Relaxed structures from a DFT study of N on O's site in a stack of monoclinic HfO2(010) between W(110) electrodes with 5.6 more O per nm²

They can include metastable forms and reference structures, such as a clean host or a free molecule. Learned potentials proposed many of the starting structures, and made any amorphous part.

A periodic cell (Hf56NO123W75), relaxed in r2SCAN:
255
Lattice="10.59 0 0 -1.6816 10.0883 0 -0.566 0.2273 30.3975" pbc="T T T"
W 2.522 0.904 0.043
W 5.685 6.884 0
W 10.471 0.086 0.129
W 2.676 3.522 0.065
W 0.271 5.51 0.089
W 3.07 8.839 0.068
W 6.409 0.474 2.14
W 4.457 7.879 2.148
W 9.114 1.149 2.221
W 3.969 2.49 2.231
W 6.666 3.159 2.161
W 9.369 3.827 2.212
W 1.465 4.5 2.249
W 4.198 5.183 2.196
W 6.9 5.852 2.166
W -0.995 6.534 2.204
W 1.705 7.182 2.249
W 7.165 8.543 2.181
W -0.713 9.217 2.25
W 2.002 9.876 2.2
W 1.227 1.827 2.266
W 5.177 1.482 4.394
W 7.879 2.147 4.434
W 2.714 3.496 4.442
W 5.439 4.165 4.415
W 8.147 4.844 4.443
W 2.976 6.184 4.417
W 5.687 6.852 4.419
W 8.397 7.528 4.448
W 3.236 8.884 4.416
W 5.939 9.542 4.427
W 10.327 0.133 4.465
W 2.441 0.805 4.453
W -0.014 2.83 4.461
W 0.254 5.506 4.495
W 0.512 8.199 4.456
W 3.926 2.473 6.622
W 6.661 3.163 6.649
W 4.2 5.148 6.632
W 2.047 9.883 6.625
W 6.4 0.445 6.677
W 9.114 1.143 6.711
W 1.223 1.818 6.661
W 9.359 3.832 6.74
W 1.47 4.496 6.696
W 6.932 5.84 6.654
W -0.988 6.509 6.748
W 1.762 7.196 6.686
W 4.456 7.846 6.662
W 7.169 8.539 6.693
W -0.729 9.194 6.709
W 2.43 0.77 8.825
W 5.153 1.522 8.819
W 5.345 4.172 8.753
W 5.62 6.877 8.772
W 0.629 8.256 8.762
W 5.869 9.589 8.845
W 10.348 0.16 8.871
W 7.754 2.125 8.913
W 2.687 3.355 8.932
W 2.964 6.046 8.882
W -0.005 2.853 8.966
W 8.093 4.781 8.995
W 0.38 5.518 9.004
W 8.26 7.467 9
W 3.21 8.807 8.96
O -0.503 7.204 10.137
O 4.93 8.297 10.201
O -0.778 4.482 10.324
O 4.765 5.674 10.413
N 1.825 5.818 10.549
O 8.11 8.96 10.454
O 7.812 0.741 10.603
O -0.262 1.507 10.645
O 7.785 3.378 10.627
O 7.677 6.213 10.704
O 2.072 8.508 10.723
O 2.407 0.629 10.835
O 5.083 0.923 10.77
O 3.098 3.27 10.928
Hf 6.547 2.059 11.625
Hf 1.444 2.191 11.643
Hf 5.961 7.123 11.688
Hf 0.754 7.196 11.767
Hf 9.335 0.09 12.02
Hf 3.164 4.976 12
Hf 8.43 4.81 12.07
Hf 2.24 10.077 12.143
O 1.444 3.926 12.746
O 6.678 3.861 12.736
O 6.041 8.9 12.652
O 0.666 8.878 12.887
O -0.69 6.216 12.968
O 4.618 6.311 13.002
O 0.13 1.267 13.144
O 5.39 1.261 13.225
O 8.017 1.325 13.155
O 1.978 6.326 13.245
O 7.233 6.269 13.217
O 2.731 1.334 13.265
O 9.379 3.802 13.533
O 3.324 8.86 13.459
O 8.551 8.908 13.469
O 4.053 3.887 13.576
Hf 0.509 4.903 14.234
Hf 5.783 4.903 14.241
Hf 4.99 9.94 14.182
Hf -0.353 9.979 14.255
Hf 8.509 7.211 14.638
Hf 9.347 2.121 14.69
Hf 4.054 2.164 14.703
Hf 3.232 7.212 14.682
O 0.496 3.174 15.335
O -0.364 8.227 15.334
O 4.995 8.22 15.288
O 5.798 3.196 15.353
O 2.631 0.747 15.734
O 7.932 0.736 15.678
O -0.879 5.792 15.732
O 1.775 5.791 15.716
O 7.073 5.789 15.713
O -0.02 0.736 15.795
O 5.298 0.728 15.793
O 4.425 5.807 15.758
O 2.308 8.246 16.133
O 7.606 8.232 16.134
O 3.145 3.194 16.191
O 8.445 3.18 16.159
Hf 1.41 2.135 16.845
Hf 6.709 2.119 16.827
Hf 0.56 7.177 16.819
Hf 5.872 7.172 16.822
Hf 8.439 4.926 17.247
Hf 3.144 4.935 17.264
Hf 2.316 9.978 17.261
Hf 7.607 9.957 17.267
O 1.406 3.881 17.917
O 6.706 3.87 17.914
O 0.572 8.917 17.913
O 5.861 8.918 17.902
O 0.127 1.259 18.305
O 5.424 1.272 18.303
O -0.724 6.307 18.272
O 4.58 6.312 18.282
O 2.775 1.271 18.373
O 8.071 1.26 18.367
O 1.929 6.327 18.36
O 7.226 6.316 18.367
O 9.342 3.871 18.745
O 3.222 8.922 18.748
O 4.054 3.881 18.755
O 8.503 8.914 18.756
Hf 0.492 4.914 19.411
Hf 5.798 4.915 19.415
Hf -0.332 9.96 19.418
Hf 4.963 9.967 19.419
Hf 3.213 7.188 19.844
Hf 4.054 2.138 19.853
Hf 9.348 2.139 19.862
Hf 8.505 7.181 19.858
O 0.493 3.176 20.498
O 5.79 3.185 20.519
O -0.34 8.224 20.501
O 4.965 8.234 20.505
O 2.631 0.729 20.874
O 7.926 0.738 20.896
O 1.783 5.795 20.853
O 7.077 5.802 20.881
O -0.021 0.746 20.995
O 5.281 0.748 20.976
O -0.86 5.788 20.952
O 4.437 5.802 20.952
O 3.122 3.18 21.307
O 8.425 3.186 21.327
O 2.307 8.237 21.332
O 7.618 8.235 21.365
Hf 1.406 2.112 22.012
Hf 6.705 2.127 22.021
Hf 0.577 7.167 21.995
Hf 5.875 7.196 22.01
Hf 3.153 4.923 22.404
Hf 8.447 4.928 22.442
Hf 2.331 9.967 22.448
Hf 7.605 9.967 22.481
O 1.418 3.862 23.06
O 6.718 3.863 23.106
O 0.577 8.9 23.125
O 5.867 8.92 23.137
O 0.125 1.23 23.548
O 2.778 1.268 23.484
O 5.429 1.261 23.516
O -0.716 6.331 23.467
O 1.954 6.322 23.479
O 4.598 6.334 23.473
O 8.063 1.261 23.568
O 7.244 6.323 23.552
O 4.084 3.887 23.853
O 9.347 3.852 23.876
O 3.238 8.912 23.933
O 8.486 8.905 23.999
Hf 0.509 4.919 24.531
Hf 5.82 4.949 24.561
Hf -0.343 9.899 24.587
Hf 4.944 9.941 24.647
Hf 3.985 2.18 24.998
Hf 3.261 7.154 25.024
Hf 9.282 2.151 25.072
Hf 8.524 7.166 25.112
O 0.399 3.21 25.636
O 5.635 3.307 25.75
O 4.947 8.233 25.797
O -0.38 8.258 25.835
O 1.859 5.762 25.929
O 2.541 0.775 25.951
O 7.145 5.765 26.048
O 7.824 0.768 26.105
O -0.795 5.77 26.067
O 4.498 5.797 26.129
O 5.182 0.889 26.281
O 2.955 3.217 26.351
O 8.21 3.252 26.372
O 2.271 8.305 26.391
O -0.19 0.857 26.494
O 7.503 8.257 26.576
Hf 0.771 7.006 27.137
Hf 6.575 2.334 27.241
Hf 5.956 6.986 27.208
Hf 1.232 2.334 27.279
Hf 2.036 10.002 27.433
Hf 3.495 4.709 27.689
Hf 8.848 4.771 27.705
Hf 7.365 9.954 27.661
O -0.515 3.163 28.289
O 2.31 1.039 28.448
O 2.435 6.345 28.4
O 1.92 3.784 28.498
O -0.235 5.934 28.488
O 7.498 1.05 28.64
O 4.802 3.044 28.555
O 7.662 6.337 28.646
O 1.019 8.564 28.611
O 7.301 3.704 28.712
O 5.065 5.772 28.689
O 5.774 8.443 28.705
O -1.808 9.022 29.014
O 3.379 10.25 29.023
W 4.612 1.769 30.349
W -0.519 2.986 30.274
W -0.096 8.474 30.331
W 5.448 9.807 30.285
W 7.456 2.349 30.378
W 4.838 4.389 30.353
W 7.596 5.04 30.375
W 2.398 6.42 30.387
W 7.877 7.667 30.355

A periodic cell (Hf56NO123W75), relaxed in r2SCAN:
255
Lattice="10.59 0 0 -1.6816 10.0883 0 -0.566 0.2273 30.3975" pbc="T T T"
W 2.544 0.873 0.041
W 5.723 6.847 0.004
W 10.5 0.043 0.124
W 2.712 3.492 0.065
W 0.308 5.477 0.088
W 3.101 8.806 0.061
W 6.442 0.428 2.14
W 4.492 7.839 2.149
W 9.152 1.111 2.218
W 4.012 2.448 2.226
W 6.7 3.117 2.156
W 9.409 3.792 2.207
W 1.508 4.464 2.248
W 4.236 5.145 2.201
W 6.936 5.815 2.173
W -0.954 6.495 2.209
W 7.202 8.501 2.188
W 2.043 9.84 2.198
W 1.267 1.787 2.262
W 1.746 7.145 2.254
W -0.678 9.173 2.253
W 2.495 0.751 4.436
W 5.226 1.431 4.399
W 7.923 2.1 4.405
W 0.035 2.778 4.446
W 2.758 3.449 4.439
W 5.484 4.123 4.413
W 8.186 4.794 4.439
W 3.021 6.144 4.434
W 5.733 6.812 4.437
W 3.279 8.823 4.434
W 5.981 9.492 4.421
W 10.374 0.082 4.468
W 0.299 5.46 4.493
W 8.436 7.48 4.459
W 0.565 8.15 4.457
W 1.284 1.777 6.641
W 3.982 2.418 6.606
W 6.713 3.106 6.645
W 4.247 5.109 6.636
W 2.081 9.818 6.625
W 6.451 0.396 6.661
W 9.135 1.089 6.684
W 9.395 3.787 6.708
W 1.546 4.454 6.663
W 6.979 5.801 6.687
W -0.917 6.468 6.747
W 1.796 7.125 6.735
W 4.509 7.796 6.701
W 7.198 8.463 6.742
W -0.665 9.148 6.692
W 5.486 4.066 8.667
W 10.354 0.134 8.786
W 2.521 0.738 8.811
W 5.177 1.39 8.811
W 0.135 2.742 8.815
W 7.861 2.134 8.926
W 2.794 3.337 8.922
W 3.056 5.969 8.921
W 5.675 6.681 8.903
W 0.609 8.245 8.869
W 3.271 8.773 8.937
W 5.925 9.608 8.928
W 8.327 4.756 9.02
W 0.38 5.319 9.033
W 8.391 7.467 8.954
O 4.958 8.339 10.213
O 7.642 9.067 10.191
O -0.718 7.885 10.383
N 1.731 5.849 10.47
O 7.219 6.433 10.521
O 7.766 0.851 10.63
O -0.227 1.441 10.584
O -0.93 5.309 10.619
O 4.519 5.871 10.619
O 7.986 3.439 10.69
O 2.061 8.489 10.689
O 2.404 0.633 10.813
O 5.094 1.017 10.815
O 3.096 3.301 10.941
Hf 1.421 2.225 11.587
Hf 6.53 2.179 11.643
Hf 0.596 7.211 11.735
Hf 5.741 7.229 11.821
Hf 9.286 0.169 11.993
Hf 3.084 5.017 12.03
Hf 8.343 4.987 12.116
Hf 2.224 10.089 12.115
O 1.329 3.965 12.704
O 6.526 4.001 12.651
O 5.974 9.017 12.683
O 0.653 8.887 12.888
O 0.085 1.334 13.113
O 7.999 1.404 13.142
O -0.783 6.339 13.093
O 5.368 1.319 13.239
O 2.701 1.351 13.236
O 4.508 6.349 13.156
O 1.895 6.357 13.234
O 7.141 6.391 13.207
O 3.296 8.891 13.445
O 8.513 8.96 13.403
O 9.252 3.906 13.539
O 3.956 3.927 13.602
Hf 0.448 4.961 14.23
Hf -0.393 10.021 14.214
Hf 4.93 10.007 14.21
Hf 5.704 4.942 14.277
Hf 8.462 7.278 14.647
Hf 3.994 2.189 14.693
Hf 9.298 2.189 14.678
Hf 3.156 7.247 14.689
O 0.444 3.23 15.315
O 5.753 3.226 15.338
O -0.436 8.302 15.349
O 4.914 8.277 15.317
O 2.577 0.79 15.716
O 7.886 0.797 15.674
O 1.716 5.837 15.713
O 7.021 5.842 15.703
O -0.072 0.791 15.773
O 5.243 0.772 15.804
O 4.366 5.849 15.791
O -0.933 5.853 15.758
O 2.235 8.299 16.134
O 7.537 8.298 16.125
O 3.1 3.227 16.195
O 8.399 3.228 16.163
Hf 1.359 2.174 16.829
Hf 6.661 2.164 16.836
Hf 0.502 7.225 16.821
Hf 5.815 7.223 16.828
Hf 3.093 4.967 17.274
Hf 8.393 4.972 17.253
Hf 2.264 10.018 17.267
Hf 7.565 10.009 17.264
O 1.349 3.918 17.907
O 6.651 3.916 17.906
O 0.525 8.958 17.922
O 5.821 8.965 17.909
O 0.082 1.297 18.296
O 5.381 1.31 18.308
O -0.768 6.348 18.285
O 4.535 6.352 18.296
O 2.725 1.314 18.368
O 8.025 1.307 18.366
O 1.88 6.366 18.358
O 7.18 6.36 18.365
O 3.179 8.958 18.747
O 4.005 3.919 18.762
O 9.292 3.912 18.75
O 8.459 8.953 18.752
Hf 0.45 4.949 19.413
Hf 5.755 4.952 19.42
Hf -0.378 9.998 19.42
Hf 4.921 10.002 19.424
Hf 3.174 7.22 19.842
Hf 4.015 2.168 19.851
Hf 9.31 2.174 19.86
Hf 8.468 7.217 19.855
O 0.458 3.206 20.496
O 5.754 3.216 20.517
O -0.38 8.26 20.505
O 4.925 8.267 20.509
O 2.597 0.757 20.871
O 7.892 0.766 20.895
O 1.749 5.822 20.85
O 7.043 5.831 20.877
O -0.058 0.779 20.993
O 5.244 0.78 20.978
O -0.895 5.821 20.955
O 4.401 5.833 20.955
O 3.088 3.207 21.308
O 8.391 3.214 21.326
O 2.268 8.266 21.33
O 7.581 8.265 21.363
Hf 1.376 2.136 22.01
Hf 6.673 2.151 22.018
Hf 0.544 7.196 21.993
Hf 5.842 7.222 22.009
Hf 3.125 4.945 22.405
Hf 8.418 4.953 22.442
Hf 2.302 9.988 22.452
Hf 7.576 9.989 22.484
O 1.392 3.883 23.06
O 6.693 3.883 23.105
O 0.549 8.923 23.129
O 5.841 8.941 23.138
O 0.101 1.248 23.546
O 2.752 1.293 23.482
O 5.407 1.278 23.516
O 1.927 6.345 23.472
O 4.575 6.349 23.473
O 7.218 6.344 23.546
O -0.741 6.351 23.471
O 8.036 1.283 23.567
O 4.062 3.902 23.85
O 9.323 3.87 23.872
O 3.216 8.929 23.932
O 8.459 8.923 24.003
Hf 0.484 4.937 24.529
Hf 5.799 4.963 24.563
Hf -0.371 9.916 24.597
Hf 4.923 9.955 24.654
Hf 3.978 2.191 24.989
Hf 3.243 7.164 25.019
Hf 9.268 2.163 25.065
Hf 8.505 7.176 25.11
O 0.38 3.226 25.636
O 5.626 3.315 25.757
O 4.934 8.24 25.796
O -0.394 8.267 25.837
O 2.536 0.79 25.947
O 1.838 5.775 25.914
O 7.125 5.778 26.032
O 7.826 0.77 26.106
O -0.815 5.781 26.073
O 4.478 5.807 26.129
O 5.177 0.889 26.27
O 2.946 3.231 26.34
O 8.201 3.258 26.372
O 2.257 8.307 26.387
O -0.184 0.852 26.472
O 7.493 8.26 26.581
Hf 0.761 7.006 27.133
Hf 6.574 2.325 27.243
Hf 5.946 6.988 27.202
Hf 1.242 2.331 27.257
Hf 2.03 10.001 27.427
Hf 3.51 4.696 27.693
Hf 8.868 4.748 27.714
Hf 7.381 9.956 27.661
O -0.5 3.128 28.288
O 2.294 1.019 28.443
O 2.449 6.327 28.393
O 4.819 3.016 28.547
O 1.94 3.755 28.501
O -0.201 5.895 28.486
O 7.501 1.022 28.641
O 7.688 6.308 28.645
O 1.036 8.547 28.611
O 7.325 3.674 28.721
O 5.091 5.747 28.681
O 5.776 8.42 28.713
O -1.787 8.991 29.009
O 3.364 10.241 29.007
W 4.633 1.744 30.339
W -0.488 2.949 30.275
W 4.868 4.364 30.35
W -0.062 8.442 30.337
W 5.509 9.764 30.301
W 7.478 2.31 30.385
W 7.624 5.005 30.379
W 2.432 6.392 30.378
W 7.916 7.623 30.357

A periodic cell (Hf56NO123W75), relaxed in r2SCAN:
255
Lattice="10.59 0 0 -1.6816 10.0883 0 -0.566 0.2273 30.3975" pbc="T T T"
W 2.495 0.877 0.044
W 5.645 6.844 0.026
W 10.449 0.072 0.142
W 2.651 3.493 0.066
W 0.233 5.485 0.095
W 3.04 8.81 0.074
W 6.376 0.442 2.153
W 9.082 1.117 2.218
W 3.936 2.458 2.232
W 6.632 3.126 2.163
W 9.333 3.797 2.21
W 1.428 4.468 2.25
W 4.157 5.148 2.205
W 6.868 5.825 2.16
W -1.031 6.505 2.206
W 4.417 7.848 2.163
W 7.129 8.513 2.178
W 1.97 9.844 2.205
W 1.195 1.795 2.269
W 1.667 7.149 2.253
W -0.747 9.18 2.252
W 5.14 1.44 4.401
W 7.842 2.115 4.432
W 2.671 3.459 4.445
W 5.398 4.13 4.417
W 8.106 4.803 4.443
W 2.928 6.145 4.429
W 5.644 6.816 4.417
W 8.356 7.49 4.449
W 3.19 8.84 4.429
W 5.905 9.51 4.43
W 10.289 0.095 4.464
W 2.405 0.768 4.459
W -0.051 2.791 4.467
W 0.21 5.468 4.498
W 0.479 8.161 4.458
W 3.892 2.428 6.616
W 6.608 3.11 6.644
W 4.156 5.11 6.631
W 6.873 5.809 6.641
W 2.007 9.837 6.643
W 6.369 0.407 6.674
W 9.074 1.103 6.711
W 1.187 1.768 6.662
W 9.318 3.794 6.747
W 1.41 4.455 6.721
W -1.016 6.466 6.739
W 1.696 7.135 6.72
W 4.422 7.817 6.66
W 7.129 8.49 6.696
W -0.754 9.149 6.71
W 10.292 0.093 8.821
W 5.116 1.498 8.824
W 5.257 4.139 8.782
W 7.935 4.813 8.85
W 5.542 6.837 8.764
W 0.569 8.211 8.802
W 2.401 0.739 8.861
W 7.75 2.115 8.896
W 2.654 3.331 8.869
W 2.89 6.016 8.914
W 3.198 8.772 8.932
W 5.885 9.563 8.939
W -0.042 2.803 8.994
W 8.323 7.38 8.988
W 0.305 5.409 9.159
O 4.922 8.26 10.222
O -0.565 7.227 10.255
O 7.723 8.927 10.323
O 4.74 5.625 10.417
O 7.936 3.406 10.547
O 7.733 0.784 10.627
O -0.26 1.349 10.594
N 1.827 5.88 10.587
O 7.692 6.153 10.676
O 2.041 8.595 10.69
O 5.033 1.099 10.8
O -0.213 4.036 10.788
O 2.353 0.751 10.852
O 2.987 3.371 10.889
Hf 6.558 2.163 11.613
Hf 1.33 2.366 11.612
Hf 6.025 7.136 11.686
Hf 0.79 7.26 11.804
Hf 9.321 0.12 12.02
Hf 8.61 4.779 11.98
Hf 3.195 5.012 12.046
Hf 2.225 10.176 12.133
O 6.806 3.927 12.69
O 6.055 8.919 12.664
O 1.593 3.938 12.928
O 0.692 8.948 12.891
O -0.625 6.239 12.973
O 4.673 6.351 12.998
O 0.12 1.339 13.135
O 8.049 1.36 13.14
O 5.43 1.316 13.219
O 7.296 6.328 13.198
O 2.744 1.398 13.277
O 2.027 6.389 13.256
O 3.333 8.925 13.444
O 8.597 8.947 13.404
O 4.189 3.899 13.507
O 9.41 3.859 13.586
Hf 5.87 4.946 14.206
Hf 5.006 9.985 14.16
Hf -0.333 10.056 14.239
Hf 0.543 4.945 14.277
Hf 8.543 7.253 14.617
Hf 4.087 2.214 14.693
Hf 9.363 2.165 14.701
Hf 3.267 7.278 14.684
O 5.845 3.245 15.34
O -0.338 8.287 15.317
O 5.009 8.281 15.295
O 0.488 3.224 15.392
O 2.648 0.794 15.742
O 7.947 0.781 15.671
O 1.803 5.845 15.733
O 4.462 5.85 15.738
O 7.111 5.832 15.706
O -0.856 5.856 15.747
O -0.002 0.771 15.787
O 5.309 0.784 15.789
O 2.328 8.296 16.134
O 7.622 8.279 16.104
O 8.46 3.22 16.173
O 3.163 3.254 16.162
Hf 1.435 2.174 16.85
Hf 6.727 2.162 16.822
Hf 0.575 7.233 16.815
Hf 5.897 7.206 16.805
Hf 8.462 4.968 17.248
Hf 3.173 4.983 17.256
Hf 2.337 10.027 17.257
Hf 7.625 9.991 17.258
O 1.449 3.916 17.932
O 6.728 3.909 17.918
O 5.885 8.948 17.898
O 0.591 8.961 17.915
O 0.147 1.292 18.302
O 5.446 1.307 18.304
O -0.7 6.345 18.279
O 4.602 6.349 18.274
O 2.797 1.311 18.379
O 8.091 1.291 18.365
O 1.949 6.369 18.361
O 7.245 6.356 18.362
O 4.079 3.914 18.747
O 9.367 3.906 18.743
O 8.522 8.945 18.749
O 3.24 8.958 18.747
Hf 0.516 4.947 19.406
Hf 5.814 4.947 19.409
Hf -0.316 9.994 19.417
Hf 4.982 9.995 19.41
Hf 3.228 7.223 19.84
Hf 4.072 2.173 19.852
Hf 9.364 2.172 19.857
Hf 8.522 7.213 19.854
O 0.506 3.206 20.502
O 5.803 3.218 20.521
O -0.328 8.258 20.505
O 4.98 8.264 20.506
O 2.646 0.756 20.878
O 7.94 0.763 20.895
O 1.797 5.823 20.855
O 7.091 5.83 20.878
O -0.01 0.775 20.994
O 5.294 0.778 20.979
O -0.847 5.819 20.955
O 4.449 5.833 20.953
O 3.131 3.21 21.305
O 8.432 3.213 21.321
O 2.318 8.263 21.333
O 7.626 8.261 21.363
Hf 1.418 2.136 22.009
Hf 6.716 2.147 22.017
Hf 0.586 7.192 21.994
Hf 5.884 7.216 22.008
Hf 3.162 4.949 22.403
Hf 8.455 4.954 22.434
Hf 2.341 9.99 22.448
Hf 7.614 9.99 22.476
O 1.43 3.882 23.065
O 6.729 3.881 23.108
O 0.587 8.919 23.129
O 5.876 8.934 23.146
O 0.134 1.247 23.546
O 2.787 1.288 23.486
O 5.44 1.275 23.523
O 1.96 6.343 23.482
O 7.249 6.341 23.548
O -0.71 6.353 23.47
O 4.605 6.354 23.479
O 8.069 1.279 23.561
O 4.091 3.9 23.85
O 9.355 3.87 23.866
O 3.244 8.925 23.941
O 8.49 8.922 24.001
Hf 0.511 4.938 24.526
Hf 5.821 4.959 24.556
Hf -0.341 9.912 24.587
Hf 4.949 9.948 24.648
Hf 3.992 2.191 24.997
Hf 3.26 7.166 25.033
Hf 9.285 2.17 25.058
Hf 8.524 7.181 25.112
O 0.393 3.229 25.637
O 5.635 3.319 25.756
O -0.385 8.271 25.842
O 4.938 8.251 25.835
O 1.855 5.776 25.928
O 2.543 0.79 25.954
O 7.136 5.781 26.038
O 7.83 0.781 26.099
O -0.802 5.779 26.069
O 4.493 5.805 26.133
O 5.176 0.896 26.291
O 2.953 3.232 26.342
O 8.205 3.261 26.358
O 2.26 8.312 26.4
O -0.183 0.862 26.477
O 7.492 8.268 26.581
Hf 0.761 7.007 27.142
Hf 6.574 2.329 27.237
Hf 5.959 6.973 27.21
Hf 1.244 2.335 27.259
Hf 2.028 10.002 27.442
Hf 7.382 9.974 27.648
Hf 3.49 4.709 27.695
Hf 8.86 4.75 27.703
O -0.516 3.135 28.287
O 2.282 1.02 28.447
O 2.42 6.333 28.404
O 1.917 3.769 28.497
O -0.238 5.925 28.492
O 7.481 1.01 28.63
O 4.791 3.021 28.558
O 7.666 6.302 28.629
O 1.011 8.555 28.626
O 7.304 3.68 28.707
O 5.062 5.758 28.69
O 5.887 8.369 28.815
O -1.83 9.016 29.003
O 3.38 10.208 29.031
W -0.533 2.962 30.272
W 7.827 7.649 30.303
W -0.137 8.45 30.332
W 5.396 9.796 30.301
W 4.593 1.741 30.351
W 7.425 2.321 30.381
W 4.816 4.359 30.358
W 7.576 5.014 30.365
W 2.374 6.395 30.394
